Relaxed structures from a DFT study of a vacancy of Al next to a vacancy of As in AlAs (F-43m)

They can include metastable forms and reference structures, such as a clean host or a free molecule. Learned potentials proposed many of the starting structures, and made any amorphous part.

A periodic cell (127 Al and 127 As atoms, charge +1, net moment 1 μB), relaxed in DD-r2SCAN (12.1% exact exchange):
254
Lattice="-11.3351 11.3351 11.3351 11.3351 -11.3351 11.3351 11.3351 11.3351 -11.3351" pbc="T T T"
As 12.745 9.916 -9.912
As 9.915 12.752 -9.917
As 12.748 7.096 -7.066
As 9.916 9.916 -7.085
Al 16.99 5.67 -5.651
Al 8.502 8.492 -5.672
Al 14.162 8.501 -5.654
Al 11.337 11.327 -5.672
As 12.746 4.252 -4.25
As 7.076 9.91 -4.252
As 18.413 4.252 -4.244
As 9.913 7.083 -4.247
As 9.915 12.75 -4.249
Al 5.959 13.815 -3.173
Al 5.668 2.842 -2.838
Al 11.333 2.835 -2.835
Al 16.996 2.831 -2.832
Al 8.497 5.664 -2.836
Al 14.163 5.665 -2.835
Al 5.655 8.486 -2.836
Al 11.336 8.494 -2.837
Al 8.523 11.297 -2.845
As 7.084 1.425 -1.416
As 12.751 1.416 -1.418
As 18.415 1.416 -1.415
As 4.248 4.251 -1.418
As 9.915 4.251 -1.418
As 15.583 4.252 -1.416
As 7.078 7.078 -1.418
As 12.75 7.085 -1.415
As 4.22 9.895 -1.445
As 9.921 9.906 -1.406
As 7.092 12.724 -1.38
As 1.376 18.425 -1.352
As 1.609 12.866 -1.279
Al 0.079 11.414 -0.073
Al -0.001 0.002 0.002
Al 5.673 0.025 0.011
Al 11.339 0.006 0.004
Al 2.833 2.839 0
Al 8.502 2.84 0.002
Al 14.168 2.834 -0.005
Al 5.661 5.666 0.003
Al 11.328 5.669 -0.005
Al 2.82 8.498 0.012
Al 8.487 8.493 0
Al 5.602 11.294 -0.015
Al 0.059 16.873 0.111
As 1.61 15.447 1.303
As 7.077 -1.413 1.423
As 4.247 1.424 1.426
As 9.915 1.416 1.417
As 15.582 1.408 1.41
As 7.08 4.249 1.418
As 12.745 4.249 1.412
As 1.416 4.252 1.418
As 4.244 7.079 1.42
As 9.911 7.084 1.418
As 1.392 9.92 1.401
As 7.065 9.92 1.412
As 12.748 9.918 1.419
As -1.373 12.758 1.411
As 9.907 12.75 1.419
As 7.092 15.549 1.446
As -1.396 18.396 1.41
As 4.266 12.699 1.471
As 4.179 18.446 1.478
Al 11.337 -2.829 2.842
Al 2.829 0.004 2.836
Al 8.503 0.006 2.844
Al 14.164 -0.002 2.83
Al 19.838 -0.01 2.828
Al 0.004 2.83 2.828
Al 5.67 2.837 2.844
Al 11.334 2.832 2.832
Al 17.008 2.823 2.809
Al 2.832 5.665 2.841
Al 8.491 5.669 2.833
Al 14.156 5.681 2.81
Al -0.003 8.506 2.826
Al 5.652 8.498 2.837
Al 11.322 8.507 2.83
Al 2.775 11.323 2.846
Al 8.477 11.337 2.832
Al -2.804 11.355 2.815
Al 0.079 14.242 2.755
Al 2.715 16.927 2.831
Al -2.819 16.996 2.838
Al -0.008 19.818 2.84
Al 5.662 -2.801 2.873
Al 5.602 14.184 2.875
As 15.573 -1.438 4.233
As 18.412 1.411 4.247
As 9.905 4.24 4.244
As 15.58 4.249 4.214
As -1.413 4.259 4.242
As 4.24 9.919 4.25
As 9.904 9.922 4.247
As -4.238 12.752 4.243
As 1.392 12.768 4.249
As 7.065 12.757 4.25
As -1.396 15.575 4.234
As -4.249 18.414 4.248
As 7.076 -4.249 4.259
As 4.238 -1.399 4.273
As 9.916 -1.416 4.253
As 1.414 1.419 4.255
As 7.089 1.42 4.261
As 12.745 1.411 4.253
As 4.252 4.252 4.258
As 1.411 7.086 4.25
As 7.079 7.085 4.253
As 12.744 7.082 4.251
As -1.419 9.918 4.251
As 4.22 15.614 4.274
Al 16.997 -0.039 5.635
Al -2.808 2.818 5.632
Al 14.176 2.845 5.626
Al 16.983 5.658 5.61
Al 11.336 -5.664 5.676
Al 8.502 -2.829 5.677
Al 14.162 -2.847 5.668
Al 5.674 0.008 5.682
Al 11.327 -0.006 5.686
Al 2.84 2.831 5.669
Al 8.511 2.825 5.693
Al 0.006 5.668 5.668
Al 5.672 5.664 5.677
Al 11.305 5.662 5.65
Al -2.833 8.507 5.662
Al 2.829 8.498 5.672
Al 8.494 8.5 5.669
Al -0.003 11.343 5.663
Al 5.652 11.332 5.671
Al 11.322 11.339 5.662
Al -2.82 14.176 5.652
Al 2.82 14.157 5.671
Al 8.487 14.169 5.676
Al -5.665 16.996 5.664
Al -0.011 17 5.662
As 12.75 -7.086 7.085
As 9.913 -4.254 7.086
As 15.583 -4.263 7.077
As 4.248 -4.243 7.097
As 1.414 -1.411 7.094
As 7.086 -1.414 7.091
As 12.748 -1.435 7.073
As 4.252 1.422 7.093
As 9.939 1.424 7.108
As 15.514 1.356 7.059
As 12.711 4.186 7.079
As -4.245 4.282 7.066
As 1.42 4.251 7.084
As 7.093 4.251 7.095
As -7.057 7.101 7.068
As -1.423 7.084 7.085
As 4.251 7.082 7.087
As 9.916 7.079 7.09
As -4.252 9.922 7.082
As 1.411 9.919 7.083
As 7.079 9.916 7.084
As 12.744 9.918 7.087
As 4.244 12.749 7.09
As -1.421 12.753 7.084
As 9.911 12.751 7.085
As -4.246 15.581 7.077
Al 13.818 5.978 8.191
Al 11.328 -8.496 8.5
Al 8.497 -5.665 8.505
Al 14.163 -5.666 8.504
Al 5.67 -2.83 8.508
Al 11.324 -2.828 8.504
Al 2.839 0 8.505
Al 8.516 -0.004 8.508
Al 0.018 2.823 8.493
Al 5.678 2.83 8.511
Al 8.524 5.643 8.526
Al -2.793 5.654 8.515
Al 2.841 5.664 8.505
Al 0.006 8.501 8.501
Al 5.672 8.492 8.506
Al 11.305 8.519 8.507
Al -5.687 8.559 8.511
Al -2.836 11.348 8.5
Al 2.832 11.329 8.504
Al 8.491 11.336 8.5
Al 14.05 0.003 8.578
Al 11.394 2.723 8.631
As 12.745 -9.913 9.92
As 9.915 -7.083 9.918
As 12.746 -4.251 9.917
As 7.089 -4.243 9.923
As 4.254 -1.412 9.923
As 9.939 -1.4 9.929
As 1.418 1.415 9.924
As 7.096 1.417 9.922
As -1.391 4.249 9.92
As 4.255 4.249 9.92
As 9.952 4.235 9.934
As -4.245 7.104 9.887
As 1.42 7.085 9.918
As 7.093 7.074 9.918
As -1.413 9.927 9.91
As 4.252 9.912 9.917
As 9.905 9.925 9.929
As -7.091 9.955 9.92
Al 8.502 -8.503 11.329
Al 5.668 -5.663 11.327
Al 11.333 -5.666 11.334
Al 2.832 -2.828 11.329
Al 8.515 -2.818 11.329
Al 0 0 11.336
Al 5.678 0.004 11.334
Al -2.8 2.846 11.323
Al 2.841 2.834 11.335
Al 8.527 2.823 11.346
Al 0.019 5.676 11.346
Al 5.678 5.658 11.339
Al -8.494 8.543 11.324
Al 2.84 8.5 11.338
Al 8.511 8.476 11.344
Al 5.67 11.325 11.332
Al -2.808 8.537 11.351
Al -5.376 6.007 11.69
As 7.084 -7.085 12.745
As 4.251 -4.243 12.746
As 4.252 7.076 12.747
As 7.089 9.908 12.749
As 9.914 -4.25 12.751
As 7.097 -1.409 12.753
As 4.255 1.418 12.751
As 1.418 4.245 12.754
As 7.096 4.247 12.752
As -1.42 7.083 12.754
As 1.414 9.914 12.75
Al 8.499 -5.666 14.156
Al 5.673 -2.824 14.153
Al 2.831 0.009 14.16
Al 0 2.833 14.169
Al 5.678 2.835 14.165
Al -2.812 5.679 14.208
Al 2.839 5.664 14.169
Al 5.674 8.487 14.161
As 7.083 -4.248 15.582
As 4.259 -1.406 15.575
As 1.413 1.415 15.586
As -1.414 4.24 15.598
As 4.254 4.247 15.581
As 1.414 7.075 15.58
Al 2.817 -2.799 16.968
Al 5.673 0.016 16.994
Al 2.832 2.84 16.997
As 4.251 1.423 18.412
Al 2.821 0.024 19.823

A periodic cell (127 Al and 127 As atoms), relaxed in DD-r2SCAN (12.1% exact exchange):
254
Lattice="-11.3351 11.3351 11.3351 11.3351 -11.3351 11.3351 11.3351 11.3351 -11.3351" pbc="T T T"
Al 10.969 8.201 -8.201
As 12.773 7.079 -7.079
As 9.864 9.986 -7.077
Al 11.321 5.64 -5.64
Al 8.469 8.508 -5.65
As 7.081 4.253 -4.253
As 9.913 7.091 -4.252
As 12.761 4.245 -4.245
As 7.068 9.931 -4.242
Al 5.643 2.843 -2.842
Al 11.333 2.828 -2.828
Al 17.036 2.812 -2.811
Al 8.492 5.666 -2.832
Al 14.176 5.662 -2.821
Al 5.658 8.499 -2.832
Al 11.325 8.492 -2.813
Al 8.501 11.339 -2.835
Al 5.669 14.167 -2.842
As 7.075 1.423 -1.423
As 12.756 1.418 -1.418
As 18.46 1.409 -1.408
As 15.597 4.245 -1.419
As 4.249 4.26 -1.415
As 9.917 4.253 -1.419
As 7.085 7.091 -1.417
As 12.754 7.081 -1.412
As 4.245 9.918 -1.415
As 9.914 9.923 -1.413
As 7.081 12.754 -1.417
As 4.244 15.588 -1.421
As 1.304 1.269 -1.269
Al 2.725 2.816 -0.12
Al 5.696 -0.01 0.01
Al 11.342 0.001 -0.001
Al 17.025 0.01 -0.01
Al 8.499 2.834 -0.004
Al 14.177 2.835 0.001
Al 5.656 5.675 -0.009
Al 11.333 5.666 0.007
Al 2.825 8.493 -0.006
Al 8.497 8.504 0.005
Al -0.001 11.328 -0.001
Al 5.669 11.328 -0.001
Al 2.842 14.148 -0.009
Al 0.009 16.974 0.01
As -1.27 1.269 1.305
As 4.257 1.471 1.349
As 7.114 -1.413 1.413
As 12.754 -1.416 1.416
As 18.433 -1.408 1.409
As 9.921 1.421 1.412
As 15.592 1.42 1.413
As 1.408 4.236 1.409
As 7.092 4.267 1.405
As 12.755 4.252 1.416
As 4.244 7.085 1.417
As 9.919 7.089 1.417
As 1.415 9.915 1.416
As 7.082 9.919 1.421
As 4.254 12.747 1.42
As 1.412 15.555 1.413
Al 19.853 0.121 2.726
Al -0.121 2.816 2.726
Al 5.713 -2.818 2.818
Al 11.344 -2.835 2.835
Al 17.012 -2.811 2.811
Al 8.521 0.009 2.843
Al 14.177 0.006 2.826
Al 11.339 2.837 2.832
Al 17.011 2.844 2.829
Al 5.684 2.866 2.827
Al 2.81 5.658 2.811
Al 8.502 5.677 2.837
Al 14.168 5.674 2.835
Al -0.006 8.493 2.826
Al 5.66 8.5 2.833
Al 11.329 8.509 2.843
Al 2.834 11.326 2.835
Al 8.5 11.334 2.843
Al -0.01 14.148 2.843
Al 5.672 14.157 2.842
Al 2.817 16.957 2.818
Al 3.133 0.366 3.134
As 18.415 -4.244 4.244
As 15.585 -1.417 4.245
As 7.082 1.422 4.245
As 12.752 1.415 4.246
As 18.41 1.415 4.25
As 9.917 4.249 4.245
As -1.416 4.26 4.25
As 4.243 4.255 4.244
As 15.583 4.255 4.248
As 1.416 7.085 4.245
As 7.08 7.087 4.248
As -1.416 9.918 4.246
As -1.422 15.588 4.245
As 7.081 -4.251 4.251
As 12.748 -4.255 4.255
As 4.255 -1.439 4.256
As 9.923 -1.419 4.255
As 1.348 1.471 4.258
As 12.751 7.09 4.251
As 4.255 9.922 4.255
As 9.915 9.922 4.258
As 1.419 12.747 4.255
As 7.089 12.754 4.263
As 4.25 15.589 4.251
Al -2.843 2.843 5.644
Al 5.676 -5.676 5.677
Al 11.343 -5.683 5.683
Al 16.997 -5.665 5.665
Al 2.817 -2.818 5.714
Al 8.513 -2.841 5.673
Al 14.17 -2.833 5.661
Al 0.009 -0.01 5.696
Al 5.694 0.014 5.695
Al 11.341 0.001 5.67
Al 16.995 0.009 5.657
Al 8.502 2.842 5.669
Al 14.171 2.832 5.659
Al 2.826 2.866 5.685
Al -0.01 5.675 5.657
Al 5.664 5.672 5.665
Al 11.325 5.679 5.66
Al -2.833 8.499 5.659
Al 2.832 8.5 5.661
Al 8.49 8.507 5.677
Al -0.002 11.328 5.67
Al 5.682 11.327 5.683
Al -2.843 14.167 5.67
Al 2.841 14.157 5.673
As 7.088 -7.089 7.089
As 12.738 -7.103 7.103
As 4.25 -4.251 7.082
As 9.915 -4.262 7.09
As 15.583 -4.248 7.081
As 1.412 -1.413 7.115
As 7.09 -1.426 7.091
As 12.75 -1.42 7.083
As -1.423 1.423 7.075
As 4.244 1.422 7.083
As 9.915 1.417 7.082
As 15.579 1.417 7.086
As 12.739 4.242 7.069
As -4.253 4.253 7.082
As 1.404 4.267 7.093
As 7.082 4.253 7.083
As -1.418 7.091 7.086
As 4.248 7.087 7.081
As 9.919 7.086 7.076
As -4.243 9.931 7.069
As 1.42 9.919 7.083
As 7.102 9.931 7.103
As -1.418 12.754 7.082
As 4.262 12.754 7.09
Al 8.523 -5.701 8.524
Al 14.163 -5.676 8.491
Al 5.672 -2.841 8.514
Al 11.336 -2.843 8.501
Al 2.842 0.009 8.522
Al 8.506 0.002 8.507
Al 14.166 -0.005 8.498
Al -0.005 2.834 8.5
Al 5.669 2.842 8.503
Al 11.33 2.835 8.502
Al -2.833 5.666 8.493
Al 2.836 5.677 8.503
Al 8.492 5.691 8.493
Al 14.161 5.65 8.47
Al -5.651 8.508 8.47
Al 0.004 8.504 8.498
Al 5.676 8.507 8.491
Al 11.214 8.609 8.519
Al -2.836 11.34 8.502
Al 2.842 11.334 8.501
Al 11.413 -8.589 8.589
Al 8.588 11.257 8.589
As 9.926 -7.125 9.927
As 7.089 -4.262 9.916
As 12.748 -4.258 9.916
As 4.254 -1.419 9.923
As 9.917 -1.422 9.917
As 1.411 1.421 9.922
As 7.081 1.417 9.916
As 12.747 1.413 9.914
As 4.244 4.249 9.918
As -1.42 4.253 9.918
As 9.912 4.26 9.912
As -4.253 7.091 9.914
As 1.417 7.089 9.92
As 7.075 7.086 9.92
As 12.683 7.077 9.864
As -1.414 9.923 9.914
As 4.257 9.922 9.916
As -7.078 9.986 9.864
As 10.065 10.031 10.066
Al -8.202 8.201 10.97
Al 8.518 8.609 11.215
Al 5.682 -5.683 11.344
Al 11.324 -5.691 11.325
Al 2.834 -2.835 11.345
Al 8.5 -2.843 11.336
Al -0.001 0.001 11.342
Al 5.669 0.001 11.342
Al -2.829 2.828 11.333
Al 2.831 2.837 11.34
Al 8.501 2.835 11.331
Al -5.641 5.64 11.321
Al 0.006 5.666 11.334
Al 5.66 5.679 11.326
Al -2.814 8.492 11.326
Al 2.842 8.509 11.33
Al 8.588 -8.589 11.414
As 7.102 -7.103 12.739
As 4.255 -4.255 12.749
As 9.915 -4.258 12.749
As 9.914 1.413 12.747
As 7.068 4.242 12.74
As 9.864 7.077 12.684
As 1.415 -1.416 12.755
As 7.082 -1.42 12.751
As -1.419 1.418 12.757
As 4.245 1.415 12.752
As -4.245 4.245 12.761
As 1.415 4.252 12.756
As -7.08 7.079 12.774
As -1.413 7.081 12.755
As 4.25 7.09 12.752
Al 8.49 -5.676 14.164
Al 5.66 -2.833 14.171
Al 2.825 0.006 14.178
Al 8.497 -0.005 14.167
Al 0.001 2.835 14.178
Al 5.658 2.832 14.172
Al -2.822 5.662 14.177
Al 2.835 5.674 14.168
Al 8.469 5.65 14.162
As 7.08 -4.248 15.584
As 4.244 -1.417 15.586
As 1.413 1.42 15.593
As 7.085 1.417 15.58
As -1.42 4.245 15.598
As 4.248 4.255 15.584
Al 5.664 -5.665 16.998
Al 2.81 -2.811 17.013
Al -0.011 0.01 17.026
Al 5.656 0.009 16.996
Al -2.812 2.812 17.036
Al 2.828 2.844 17.012
As 4.243 -4.244 18.416
As 1.408 -1.408 18.434
As 4.249 1.415 18.411
As -1.409 1.409 18.461
Al 2.725 0.121 19.854

A periodic cell (127 Al and 127 As atoms, charge -2), relaxed in DD-r2SCAN (12.1% exact exchange):
254
Lattice="-11.3351 11.3351 11.3351 11.3351 -11.3351 11.3351 11.3351 11.3351 -11.3351" pbc="T T T"
Al 11.334 11.329 -11.329
As 12.751 9.906 -9.906
Al 11.339 8.478 -8.478
Al 8.504 11.322 -8.492
As 7.1 7.067 -7.067
As 12.769 7.059 -7.059
As 9.924 9.902 -7.071
As 7.087 12.749 -7.084
Al 5.688 11.311 -5.665
Al 8.5 14.167 -5.668
Al 5.694 5.639 -5.639
Al 8.561 8.43 -5.644
Al 11.55 5.536 -5.537
As 18.409 4.251 -4.25
As 15.56 7.059 -4.268
As 7.116 9.882 -4.253
As 12.751 9.908 -4.25
As 4.26 12.74 -4.255
As 7.118 4.241 -4.241
As 9.987 6.982 -4.232
As 4.257 7.08 -4.249
As 9.917 12.749 -4.248
Al 14.038 5.536 -3.049
Al 5.701 2.832 -2.832
Al 16.964 2.836 -2.836
Al 2.842 5.669 -2.824
Al 5.677 8.491 -2.824
Al 11.337 8.463 -2.836
Al 2.834 11.335 -2.832
Al 8.505 11.32 -2.83
Al 5.668 14.165 -2.836
Al 8.571 5.577 -2.738
As 12.618 1.553 -1.552
As 10.053 4.118 -1.552
As 15.483 4.232 -1.485
As 12.733 6.982 -1.486
As 1.419 1.412 -1.412
As 7.116 1.423 -1.422
As 18.401 1.42 -1.419
As 4.26 4.251 -1.416
As 1.42 7.094 -1.405
As 7.093 7.078 -1.427
As 4.25 9.921 -1.414
As 9.921 9.9 -1.42
As 7.082 12.746 -1.414
As 1.414 12.752 -1.414
As 4.25 15.585 -1.418
Al 11.408 0.081 -0.081
Al 14.078 2.738 -0.07
Al 8.582 2.908 -0.081
Al 11.239 5.577 -0.07
Al 16.931 5.645 -0.06
Al 14.145 8.43 -0.06
Al 5.696 0.022 -0.022
Al 16.985 -0.005 0.006
Al 2.843 2.839 -0.002
Al 19.821 2.83 -0.004
Al -0.002 5.669 0.001
Al 5.683 5.672 0.005
Al 2.831 8.522 0.024
Al 8.495 8.485 0.006
Al -0.004 11.339 0.015
Al 5.658 11.338 0.013
Al 11.331 11.32 -0.004
Al 2.829 14.174 0.006
Al 8.495 14.168 0.006
Al 0.005 16.998 0.006
As 7.093 -1.408 1.408
As 12.742 -1.403 1.403
As 18.421 -1.421 1.422
As 4.258 1.418 1.411
As 9.923 1.423 1.385
As 15.579 1.427 1.408
As 21.247 1.414 1.419
As 7.097 4.242 1.404
As 12.742 4.241 1.383
As 1.417 4.252 1.418
As 18.383 4.253 1.385
As 4.25 7.091 1.423
As 9.928 7.078 1.408
As 15.568 7.067 1.401
As 7.079 9.92 1.422
As 12.754 9.882 1.385
As 9.915 12.746 1.419
As -1.415 12.755 1.435
As 4.237 12.758 1.433
As 1.416 15.586 1.427
As 7.072 15.585 1.429
As -1.412 18.406 1.433
As 1.419 9.95 1.453
Al 5.68 -2.821 2.821
Al 11.345 -2.821 2.822
Al 17.018 -2.847 2.847
Al 2.839 0.007 2.827
Al 8.523 0.022 2.805
Al 14.173 -0.005 2.818
Al -0.004 2.836 2.833
Al 5.679 2.844 2.822
Al 11.333 2.832 2.8
Al 16.992 2.824 2.825
Al 14.14 5.639 2.807
Al 2.832 5.675 2.84
Al 8.496 5.672 2.818
Al -0.011 8.511 2.844
Al 5.653 8.517 2.847
Al 11.325 8.491 2.824
Al 8.488 11.338 2.843
Al 2.846 17.015 2.827
Al -2.84 11.33 2.851
Al 2.81 11.396 2.905
Al 0.002 14.171 2.872
Al 5.644 14.174 2.857
Al -2.774 16.98 2.905
As 7.093 -4.242 4.242
As 12.751 -4.249 4.25
As 4.259 -1.408 4.242
As 9.918 -1.411 4.243
As 7.09 1.418 4.243
As 12.752 1.416 4.241
As 15.581 4.25 4.244
As -1.429 4.255 4.241
As 4.251 4.251 4.25
As 9.917 4.251 4.241
As 12.75 7.08 4.244
As 15.592 -1.422 4.251
As 1.415 1.418 4.251
As 1.415 7.091 4.256
As 7.078 7.091 4.251
As -1.407 9.928 4.257
As 4.232 9.935 4.268
As 9.915 9.921 4.251
As -4.242 12.762 4.257
As 7.068 12.758 4.264
As 4.225 15.603 4.276
As 1.398 12.822 4.354
As -1.349 15.567 4.353
Al 5.674 -5.655 5.655
Al 11.34 -5.669 5.669
Al 2.846 -2.827 5.655
Al 8.508 -2.827 5.662
Al 14.176 -2.839 5.669
Al 0.005 -0.006 5.672
Al 5.674 0.007 5.662
Al 11.339 0.002 5.658
Al 2.832 2.839 5.669
Al 8.503 2.839 5.658
Al 14.169 2.824 5.658
Al -0.01 5.677 5.667
Al 5.661 5.675 5.669
Al 11.325 5.669 5.658
Al 16.996 5.666 5.66
Al -2.839 8.518 5.663
Al 2.805 8.528 5.696
Al 8.477 8.522 5.67
Al 14.167 8.496 5.66
Al -5.652 11.331 5.663
Al 5.596 11.396 5.691
Al -0.096 11.406 5.758
Al -2.764 14.074 5.758
Al 2.7 14.387 5.801
As 12.756 -7.087 7.087
As 9.919 -4.25 7.086
As 7.072 -1.429 7.085
As 12.753 -1.418 7.084
As 4.25 1.418 7.086
As 9.913 1.412 7.082
As 12.749 4.248 7.08
As -4.252 4.252 7.083
As 1.414 4.256 7.087
As 7.083 4.252 7.084
As -7.084 7.086 7.085
As -1.418 7.095 7.084
As 4.245 7.091 7.086
As 9.906 7.094 7.08
As -4.238 9.932 7.094
As 1.407 9.953 7.094
As 7.048 9.95 7.082
As -7.075 12.752 7.084
As 4.147 12.822 7.103
As 9.915 12.752 7.087
As -1.282 12.888 7.218
Al -2.753 11.417 8.428
Al 11.336 -8.504 8.504
Al 8.495 -5.672 8.496
Al 5.644 -2.857 8.497
Al 11.336 -2.832 8.505
Al 2.829 -0.006 8.496
Al 8.495 -0.006 8.502
Al -0.003 2.836 8.504
Al 5.668 2.836 8.505
Al 11.332 2.831 8.5
Al -2.832 5.677 8.497
Al 2.834 5.677 8.511
Al 8.5 5.669 8.503
Al 14.167 5.667 8.496
Al -5.656 8.514 8.491
Al -0.002 8.536 8.503
Al 5.657 8.511 8.511
Al 11.331 8.503 8.5
Al -8.493 11.337 8.497
Al 8.486 11.339 8.505
Al 2.743 11.406 8.597
As 9.915 -7.087 9.919
As 7.068 -4.264 9.912
As 4.237 -1.433 9.912
As 9.915 -1.418 9.924
As 1.414 1.414 9.919
As 7.082 1.414 9.924
As 9.917 4.249 9.921
As -1.422 4.253 9.923
As 4.26 4.255 9.93
As -4.245 7.092 9.918
As 1.417 7.095 9.919
As 7.087 7.084 9.921
As 12.75 7.085 9.918
As -7.078 9.924 9.918
As 4.244 9.928 9.908
As 9.912 9.917 9.921
As -1.412 9.951 9.913
Al 8.488 -2.842 11.332
Al 5.658 -0.013 11.332
Al 2.834 2.832 11.336
Al -5.661 5.673 11.328
Al 0.004 5.677 11.333
Al -8.496 8.509 11.328
Al -2.812 8.53 11.313
Al 2.838 8.518 11.34
Al 8.504 8.493 11.348
Al 8.505 2.83 11.35
Al 5.688 5.666 11.359
As 9.915 -4.251 12.75
As 4.25 1.414 12.749
As -7.076 7.093 12.743
As -1.417 7.092 12.746
As 7.079 -1.421 12.75
As 1.418 4.252 12.753
As 7.116 4.253 12.788
As 4.257 7.084 12.758
Al 8.477 -5.67 14.148
Al 2.831 -0.024 14.148
Al 5.654 -2.847 14.153
Al 0.001 2.83 14.168
Al 5.676 2.824 14.179
Al -2.827 5.673 14.162
Al 2.841 5.666 14.175
As 7.078 -4.251 15.579
As 4.25 -1.422 15.579
As 1.42 1.405 15.576
As -1.417 4.249 15.586
As 4.257 4.25 15.591
Al -0.002 0 17.002
Al -2.84 2.839 17.007
Al 2.842 2.825 17.002
As 1.417 -1.418 18.418
